Relaxed structures from a DFT study of hexafluoroacetylacetone (enol) adsorbed on amorphous Si2N2O with 1.7 NH2, 3.4 OH and 3.4 NH per nm²

They can include metastable forms and reference structures, such as a clean host or a free molecule. Learned potentials proposed many of the starting structures, and made any amorphous part.

A slab (C5F6H26N38O20Si35), relaxed in r2SCAN+rVV10 with the first 43 atoms held:
130
Lattice="10.922 0 0 0.0679 10.7905 0 0 0 33" pbc="T T F"
H 0.708 9.594 5
H 10.115 7.177 5.79
N 0.896 10.101 5.853
H 7.609 5.787 5.981
H 4.85 7.588 6.139
H 3.106 3.447 6.18
H 0.412 4.178 6.151
H 6.426 8.573 6.28
H 3.903 5.499 6.486
H 7.761 3.693 6.649
O 9.733 1.228 6.785
H 4.053 0.94 6.923
N 7.094 8.241 6.956
Si 10.594 10.637 6.956
N 2.712 3.195 7.079
Si 4.576 6.609 7.206
Si 7.427 6.565 7.23
Si 10.137 7.73 7.165
N 9.49 9.339 7.226
N 7.232 0.273 7.261
Si 1.631 9.395 7.302
H 3.095 9.39 7.338
N 7.762 3.068 7.436
Si 1.142 3.917 7.402
H 6.286 0.528 7.525
Si 8.35 1.5 7.583
N 0.922 7.84 7.628
Si 3.59 1.934 7.909
Si 7.85 9.495 7.861
N 6.018 6.035 8.082
N 8.939 6.819 8.06
N 0.775 10.541 8.269
N 3.588 7.161 8.469
O 0.424 2.97 8.571
N 1.164 5.246 8.554
Si 1.85 6.815 8.665
O 4.874 2.335 8.835
O 2.588 1.441 9.069
Si 8.107 3.356 9.133
N 8.503 1.684 9.304
N 9.365 4.446 9.44
Si 9.002 6.091 9.548
Si 0.161 4.258 9.594
Si 1.455 0.441 9.611
N 7.657 9.655 9.612
Si 6.158 5.464 9.726
N 6.686 3.826 9.956
Si 3.831 7.18 10.191
Si 7.771 0.533 10.253
Si 5.567 2.562 10.287
O 10.335 6.606 10.292
N 2.101 7.26 10.347
O 2.446 10.036 10.275
N 7.52 6.305 10.38
O 4.793 5.89 10.496
N 0.426 1.038 10.888
N 6.264 1.101 10.955
Si 1.804 8.783 11.076
N 0.132 9.107 11.086
O 4.384 8.373 11.153
O 4.61 3.357 11.314
N 0.42 4.015 11.323
Si 7.963 9.211 11.325
N 8.799 10.729 11.539
Si 10.422 7.637 11.557
Si 10.467 10.614 11.699
Si 0.822 2.409 11.877
Si 7.994 6.405 12.018
N 8.818 7.906 11.971
N 2.449 2.22 12.319
Si 5.921 0.178 12.439
N 6.633 9.341 12.419
Si 3.653 3.38 12.59
Si 10.757 5.07 12.707
N 0.37 6.737 12.7
N 2.304 8.688 12.729
Si 3.981 8.98 12.676
N 8.989 5.157 12.759
N 4.313 10.693 12.764
O 3.158 4.824 13.101
O 10.898 2.146 13.271
N 6.847 6.429 13.262
O 10.727 10.476 13.324
Si 3.232 1.125 13.426
O 6.62 1.066 13.651
Si 6.453 8.091 13.694
Si 1.363 7.681 13.787
N 4.352 2.447 13.887
O 6.804 3.768 14.043
Si 7.751 5.106 14.003
N 4.786 8.21 13.955
N 0.606 4.572 14.158
Si 0.312 0.883 14.269
Si 5.991 2.399 14.301
H 4.257 7.472 14.416
N 2.011 0.715 14.54
Si 2.24 5.027 14.473
H 10.748 9.086 14.513
H 0.318 3.695 14.562
N 2.347 6.689 14.782
O 0.451 8.455 14.895
O 7.422 8.483 14.942
H 2.261 0.113 15.319
H 7.802 7.734 15.419
H 3.198 3.323 15.484
N 8.37 5.423 15.547
H 9.34 5.694 15.638
O 10.515 1.014 15.69
O 2.828 4.182 15.732
H 2.267 6.953 15.757
H 9.648 0.649 15.942
N 6.119 2.109 16.067
H 5.462 1.27 16.288
H 7.021 1.659 16.339
H 8.024 5.008 16.396
O 4.786 10.778 16.378
O 7.948 0.267 16.697
H 5.903 2.901 16.663
F 2.921 9.061 16.805
F 4.426 7.543 17.142
C 5.166 9.832 17.105
C 7.676 10.061 17.363
F 8.812 7.947 17.494
C 4.062 8.806 17.456
C 6.411 9.524 17.657
F 10.024 9.734 17.663
C 8.837 9.22 17.961
H 6.427 8.639 18.28
F 3.792 8.82 18.773
F 8.737 9.143 19.301

A slab (C5F6H26N38O20Si35), relaxed in r2SCAN+rVV10 with the first 43 atoms held:
130
Lattice="10.922 0 0 0.0679 10.7905 0 0 0 33" pbc="T T F"
H 0.708 9.594 5
H 10.115 7.177 5.79
N 0.896 10.101 5.853
H 7.609 5.787 5.981
H 4.85 7.588 6.139
H 3.106 3.447 6.18
H 0.412 4.178 6.151
H 6.426 8.573 6.28
H 3.903 5.499 6.486
H 7.761 3.693 6.649
O 9.733 1.228 6.785
H 4.053 0.94 6.923
N 7.094 8.241 6.956
Si 10.594 10.637 6.956
N 2.712 3.195 7.079
Si 4.576 6.609 7.206
Si 7.427 6.565 7.23
Si 10.137 7.73 7.165
N 9.49 9.339 7.226
N 7.232 0.273 7.261
Si 1.631 9.395 7.302
H 3.095 9.39 7.338
N 7.762 3.068 7.436
Si 1.142 3.917 7.402
H 6.286 0.528 7.525
Si 8.35 1.5 7.583
N 0.922 7.84 7.628
Si 3.59 1.934 7.909
Si 7.85 9.495 7.861
N 6.018 6.035 8.082
N 8.939 6.819 8.06
N 0.775 10.541 8.269
N 3.588 7.161 8.469
O 0.424 2.97 8.571
N 1.164 5.246 8.554
Si 1.85 6.815 8.665
O 4.874 2.335 8.835
O 2.588 1.441 9.069
Si 8.107 3.356 9.133
N 8.503 1.684 9.304
N 9.365 4.446 9.44
Si 9.002 6.091 9.548
Si 0.161 4.258 9.594
Si 1.46 0.438 9.606
N 7.649 9.66 9.607
Si 6.171 5.472 9.735
N 6.688 3.831 9.95
Si 3.832 7.171 10.186
Si 7.766 0.538 10.255
Si 5.568 2.573 10.285
O 10.336 6.605 10.299
N 2.1 7.249 10.346
O 2.451 10.029 10.259
N 7.531 6.305 10.409
O 4.799 5.891 10.5
N 0.437 1.04 10.887
N 6.268 1.117 10.971
O 4.39 8.369 11.134
Si 1.801 8.777 11.055
N 0.132 9.11 11.06
O 4.587 3.37 11.281
N 0.412 4.02 11.323
Si 7.959 9.2 11.306
N 8.794 10.723 11.533
Si 10.42 7.647 11.556
Si 10.463 10.611 11.674
Si 0.837 2.42 11.862
N 8.824 7.919 11.977
Si 8.03 6.393 12.066
N 2.454 2.241 12.339
Si 5.912 0.169 12.429
N 6.617 9.327 12.384
Si 3.693 3.377 12.598
Si 3.972 8.979 12.643
Si 10.712 5.091 12.702
N 0.351 6.76 12.721
N 2.307 8.677 12.7
N 4.301 10.685 12.728
N 8.965 5.167 12.822
O 3.184 4.819 13.102
O 10.918 2.136 13.267
N 6.892 6.493 13.315
O 10.709 10.468 13.303
Si 3.256 1.131 13.408
O 6.599 0.921 13.726
O 6.904 3.608 13.717
Si 6.417 8.116 13.67
Si 1.382 7.684 13.779
N 4.41 2.415 13.857
N 4.758 8.228 13.95
N 0.588 4.552 14.133
Si 7.55 5.061 14.125
Si 0.35 0.856 14.225
Si 6.068 2.347 14.332
H 0.464 3.566 14.322
H 4.244 7.474 14.405
N 2.032 0.654 14.506
Si 2.233 5.005 14.45
H 10.831 9.114 14.56
N 2.334 6.665 14.771
O 0.623 8.574 14.916
O 7.351 8.561 14.974
H 9.798 4.671 15.104
H 7.351 9.511 15.134
H 2.293 10.686 15.153
H 3.418 3.42 15.431
N 8.851 4.773 15.517
O 6.354 5.264 15.475
H 9.559 0.95 15.641
H 8.639 7.59 15.648
O 10.52 0.973 15.656
O 2.744 4.073 15.671
H 2.209 6.903 15.749
O 9.403 7.018 15.888
N 6.425 2.267 16.009
H 8.595 3.898 15.986
H 6.24 1.386 16.47
C 8.969 5.887 16.545
H 6.07 3.013 16.593
C 6.535 5.711 16.701
F 4.322 6.521 16.849
F 0.37 5.462 16.956
C 7.694 6.024 17.289
C 10.09 5.488 17.534
C 5.249 5.796 17.493
F 4.742 4.56 17.685
F 9.851 4.261 18.035
H 7.721 6.413 18.293
F 10.14 6.351 18.552
F 5.425 6.346 18.701

A slab (C5F6H26N38O20Si35), relaxed in r2SCAN+rVV10 with the first 43 atoms held:
130
Lattice="10.922 0 0 0.0679 10.7905 0 0 0 33" pbc="T T F"
H 0.708 9.594 5
H 10.115 7.177 5.79
N 0.896 10.101 5.853
H 7.609 5.787 5.981
H 4.85 7.588 6.139
H 3.106 3.447 6.18
H 0.412 4.178 6.151
H 6.426 8.573 6.28
H 3.903 5.499 6.486
H 7.761 3.693 6.649
O 9.733 1.228 6.785
H 4.053 0.94 6.923
N 7.094 8.241 6.956
Si 10.594 10.637 6.956
N 2.712 3.195 7.079
Si 4.576 6.609 7.206
Si 7.427 6.565 7.23
Si 10.137 7.73 7.165
N 9.49 9.339 7.226
N 7.232 0.273 7.261
Si 1.631 9.395 7.302
H 3.095 9.39 7.338
N 7.762 3.068 7.436
Si 1.142 3.917 7.402
H 6.286 0.528 7.525
Si 8.35 1.5 7.583
N 0.922 7.84 7.628
Si 3.59 1.934 7.909
Si 7.85 9.495 7.861
N 6.018 6.035 8.082
N 8.939 6.819 8.06
N 0.775 10.541 8.269
N 3.588 7.161 8.469
O 0.424 2.97 8.571
N 1.164 5.246 8.554
Si 1.85 6.815 8.665
O 4.874 2.335 8.835
O 2.588 1.441 9.069
Si 8.107 3.356 9.133
N 8.503 1.684 9.304
N 9.365 4.446 9.44
Si 9.002 6.091 9.548
Si 0.161 4.258 9.594
Si 1.456 0.444 9.609
N 7.652 9.655 9.608
Si 6.165 5.462 9.729
N 6.686 3.826 9.952
Si 3.829 7.164 10.186
Si 7.763 0.537 10.251
Si 5.564 2.565 10.29
O 10.332 6.612 10.293
N 2.103 7.258 10.347
O 2.45 10.028 10.266
N 7.523 6.304 10.394
O 4.794 5.883 10.496
N 0.435 1.044 10.885
N 6.254 1.098 10.949
Si 1.776 8.782 11.054
N 0.114 9.111 11.063
O 4.412 8.341 11.165
O 4.606 3.359 11.307
N 0.417 4.023 11.324
Si 7.967 9.215 11.312
N 8.796 10.733 11.53
Si 10.415 7.641 11.558
Si 10.466 10.626 11.688
Si 0.838 2.421 11.878
Si 7.997 6.409 12.042
N 8.816 7.916 11.978
N 2.46 2.222 12.33
N 6.637 9.351 12.41
Si 5.937 0.209 12.457
Si 3.69 3.365 12.615
Si 3.943 9.027 12.601
Si 10.744 5.07 12.726
N 0.364 6.745 12.701
N 2.292 8.697 12.704
N 8.971 5.168 12.792
N 4.326 10.686 12.804
O 3.194 4.82 13.105
O 10.894 2.15 13.256
N 6.857 6.492 13.296
O 10.733 10.474 13.306
Si 3.236 1.145 13.461
O 6.629 1.073 13.652
Si 6.509 8.141 13.691
Si 1.362 7.683 13.784
N 4.37 2.424 13.899
N 4.74 8.174 13.944
O 6.708 3.8 13.977
Si 7.709 5.084 14.045
N 0.638 4.57 14.145
H 4.329 7.242 14.084
Si 0.321 0.89 14.245
Si 6.018 2.381 14.423
N 2.001 0.692 14.538
Si 2.267 5.025 14.472
H 10.764 9.093 14.563
H 0.286 3.778 14.661
N 2.382 6.7 14.742
O 0.492 8.47 14.91
H 4.498 8.669 14.862
O 7.247 8.709 15.013
H 2.245 0.05 15.29
H 3.329 3.412 15.565
N 8.367 5.208 15.583
H 9.516 1.014 15.663
O 10.478 0.992 15.658
H 2.385 6.974 15.72
O 2.845 4.227 15.756
H 9.128 5.847 15.761
H 6.962 8.225 15.804
N 6.32 2.093 16.062
O 3.922 9.5 16.096
O 5.545 6.964 16.311
H 6.171 1.154 16.403
H 7.798 5.058 16.401
H 6.094 2.769 16.773
C 3.608 9.058 17.23
C 4.844 6.904 17.33
F 1.643 10.374 17.389
F 5.706 4.691 17.571
C 3.912 7.835 17.829
C 2.768 10.055 18.052
F 3.4 0.401 18.226
C 5.082 5.68 18.247
F 3.96 5.174 18.762
H 3.468 7.627 18.791
F 5.889 6.018 19.271
F 2.411 9.607 19.261

A slab (C5F6H26N38O20Si35), relaxed in r2SCAN+rVV10 with the first 43 atoms held:
130
Lattice="10.922 0 0 0.0679 10.7905 0 0 0 33" pbc="T T F"
H 0.708 9.594 5
H 10.115 7.177 5.79
N 0.896 10.101 5.853
H 7.609 5.787 5.981
H 4.85 7.588 6.139
H 3.106 3.447 6.18
H 0.412 4.178 6.151
H 6.426 8.573 6.28
H 3.903 5.499 6.486
H 7.761 3.693 6.649
O 9.733 1.228 6.785
H 4.053 0.94 6.923
N 7.094 8.241 6.956
Si 10.594 10.637 6.956
N 2.712 3.195 7.079
Si 4.576 6.609 7.206
Si 7.427 6.565 7.23
Si 10.137 7.73 7.165
N 9.49 9.339 7.226
N 7.232 0.273 7.261
Si 1.631 9.395 7.302
H 3.095 9.39 7.338
N 7.762 3.068 7.436
Si 1.142 3.917 7.402
H 6.286 0.528 7.525
Si 8.35 1.5 7.583
N 0.922 7.84 7.628
Si 3.59 1.934 7.909
Si 7.85 9.495 7.861
N 6.018 6.035 8.082
N 8.939 6.819 8.06
N 0.775 10.541 8.269
N 3.588 7.161 8.469
O 0.424 2.97 8.571
N 1.164 5.246 8.554
Si 1.85 6.815 8.665
O 4.874 2.335 8.835
O 2.588 1.441 9.069
Si 8.107 3.356 9.133
N 8.503 1.684 9.304
N 9.365 4.446 9.44
Si 9.002 6.091 9.548
Si 0.161 4.258 9.594
Si 1.459 0.439 9.608
N 7.656 9.655 9.607
Si 6.164 5.466 9.73
N 6.686 3.828 9.954
Si 7.766 0.534 10.25
Si 3.832 7.172 10.189
Si 5.569 2.563 10.287
O 10.338 6.602 10.291
N 2.101 7.252 10.348
O 2.453 10.033 10.268
N 7.524 6.307 10.395
O 4.795 5.887 10.498
N 0.435 1.039 10.886
N 6.261 1.099 10.951
Si 1.807 8.778 11.064
N 0.136 9.104 11.062
O 4.38 8.367 11.15
O 4.602 3.35 11.306
N 0.412 4.016 11.328
Si 7.962 9.209 11.313
Si 10.425 7.638 11.549
N 8.801 10.727 11.529
Si 10.468 10.609 11.675
Si 0.831 2.414 11.874
Si 8.002 6.419 12.041
N 8.828 7.917 11.972
N 2.45 2.228 12.342
Si 5.92 0.18 12.437
N 6.629 9.337 12.396
Si 3.686 3.365 12.609
Si 10.733 5.069 12.72
N 0.357 6.738 12.706
N 2.301 8.678 12.721
Si 3.977 8.976 12.667
N 8.97 5.159 12.783
N 4.309 10.682 12.764
O 3.191 4.82 13.101
O 10.901 2.134 13.269
N 6.868 6.482 13.3
O 10.732 10.451 13.298
Si 3.243 1.125 13.431
O 6.61 1.021 13.661
Si 6.448 8.139 13.703
Si 1.365 7.673 13.776
N 4.365 2.42 13.902
O 6.739 3.741 13.855
Si 7.665 5.074 13.994
N 4.768 8.205 13.959
Si 0.327 0.856 14.229
N 0.617 4.56 14.151
H 4.263 7.4 14.325
Si 6.029 2.363 14.373
Si 2.249 5.013 14.45
N 2.011 0.67 14.532
H 0.338 3.677 14.548
H 10.735 9.041 14.563
N 2.351 6.678 14.777
O 0.498 8.46 14.918
O 7.361 8.65 14.957
H 2.28 10.739 15.216
H 3.364 3.382 15.42
H 9.526 0.837 15.629
N 8.054 5.228 15.646
O 10.483 0.938 15.653
O 2.849 4.16 15.704
H 2.163 6.906 15.747
H 7.022 8.361 15.815
H 8.736 5.931 15.897
N 6.392 2.19 16.027
H 8.238 4.364 16.141
H 6.277 1.271 16.43
H 6.096 2.899 16.683
F 3.018 9.085 16.783
F 5.046 9.86 16.801
O 5.894 7.363 16.961
H 6.007 5.667 17.09
C 4.75 7.568 17.381
C 4.212 9.015 17.398
O 5.522 4.877 17.471
C 4.362 5.271 17.922
C 3.9 6.554 17.9
F 3.818 2.969 18.066
H 2.921 6.785 18.293
C 3.595 4.158 18.621
F 2.286 4.399 18.644
F 4.037 9.418 18.668
F 4.024 4.094 19.899

A slab (C5F6H26N38O20Si35), relaxed in r2SCAN+rVV10 with the first 43 atoms held:
130
Lattice="10.922 0 0 0.0679 10.7905 0 0 0 33" pbc="T T F"
H 0.708 9.594 5
H 10.115 7.177 5.79
N 0.896 10.101 5.853
H 7.609 5.787 5.981
H 4.85 7.588 6.139
H 3.106 3.447 6.18
H 0.412 4.178 6.151
H 6.426 8.573 6.28
H 3.903 5.499 6.486
H 7.761 3.693 6.649
O 9.733 1.228 6.785
H 4.053 0.94 6.923
N 7.094 8.241 6.956
Si 10.594 10.637 6.956
N 2.712 3.195 7.079
Si 4.576 6.609 7.206
Si 7.427 6.565 7.23
Si 10.137 7.73 7.165
N 9.49 9.339 7.226
N 7.232 0.273 7.261
Si 1.631 9.395 7.302
H 3.095 9.39 7.338
N 7.762 3.068 7.436
Si 1.142 3.917 7.402
H 6.286 0.528 7.525
Si 8.35 1.5 7.583
N 0.922 7.84 7.628
Si 3.59 1.934 7.909
Si 7.85 9.495 7.861
N 6.018 6.035 8.082
N 8.939 6.819 8.06
N 0.775 10.541 8.269
N 3.588 7.161 8.469
O 0.424 2.97 8.571
N 1.164 5.246 8.554
Si 1.85 6.815 8.665
O 4.874 2.335 8.835
O 2.588 1.441 9.069
Si 8.107 3.356 9.133
N 8.503 1.684 9.304
N 9.365 4.446 9.44
Si 9.002 6.091 9.548
Si 0.161 4.258 9.594
Si 1.456 0.444 9.609
N 7.652 9.655 9.609
Si 6.165 5.462 9.729
N 6.686 3.826 9.952
Si 3.83 7.164 10.186
Si 7.763 0.538 10.251
Si 5.564 2.566 10.29
O 10.332 6.612 10.293
N 2.103 7.258 10.347
O 2.45 10.028 10.267
N 7.523 6.305 10.394
O 4.794 5.883 10.496
N 0.435 1.044 10.884
N 6.255 1.099 10.95
Si 1.777 8.782 11.054
N 0.114 9.111 11.063
O 4.413 8.342 11.164
O 4.604 3.36 11.305
N 0.417 4.023 11.324
Si 7.967 9.215 11.312
N 8.796 10.733 11.531
Si 10.415 7.641 11.558
Si 10.466 10.625 11.688
Si 0.837 2.421 11.878
Si 7.997 6.409 12.041
N 8.816 7.916 11.978
N 2.46 2.222 12.328
N 6.637 9.351 12.411
Si 5.938 0.209 12.459
Si 3.689 3.366 12.613
Si 3.944 9.026 12.601
Si 10.744 5.07 12.726
N 0.364 6.745 12.701
N 2.293 8.696 12.704
N 8.972 5.168 12.79
N 4.326 10.685 12.803
O 3.192 4.82 13.103
O 10.894 2.15 13.256
N 6.857 6.492 13.295
O 10.733 10.474 13.306
Si 3.236 1.145 13.459
O 6.628 1.072 13.655
Si 6.51 8.14 13.69
Si 1.363 7.682 13.784
N 4.369 2.424 13.896
N 4.741 8.173 13.943
O 6.708 3.8 13.974
Si 7.71 5.083 14.043
N 0.638 4.57 14.146
H 4.329 7.242 14.085
Si 0.321 0.889 14.244
Si 6.016 2.382 14.423
N 2.002 0.692 14.537
Si 2.267 5.024 14.471
H 10.765 9.092 14.564
H 0.286 3.778 14.66
N 2.383 6.699 14.742
O 0.494 8.47 14.91
H 4.501 8.67 14.862
O 7.249 8.706 15.012
H 2.245 0.05 15.288
H 3.329 3.41 15.561
N 8.369 5.206 15.581
H 9.518 1.01 15.666
O 10.48 0.991 15.659
H 2.383 6.973 15.721
O 2.846 4.225 15.754
H 9.133 5.841 15.757
H 6.969 8.218 15.802
N 6.312 2.104 16.064
O 3.939 9.505 16.09
O 5.55 6.953 16.311
H 6.152 1.171 16.415
H 7.797 5.064 16.4
H 6.091 2.791 16.767
C 3.629 9.068 17.227
C 4.854 6.906 17.333
F 1.663 10.382 17.394
F 5.757 4.713 17.618
C 3.929 7.846 17.83
C 2.797 10.072 18.048
F 3.428 0.422 18.2
C 5.083 5.688 18.263
F 3.949 5.159 18.727
H 3.49 7.647 18.796
F 5.833 6.046 19.322
F 2.455 9.639 19.267
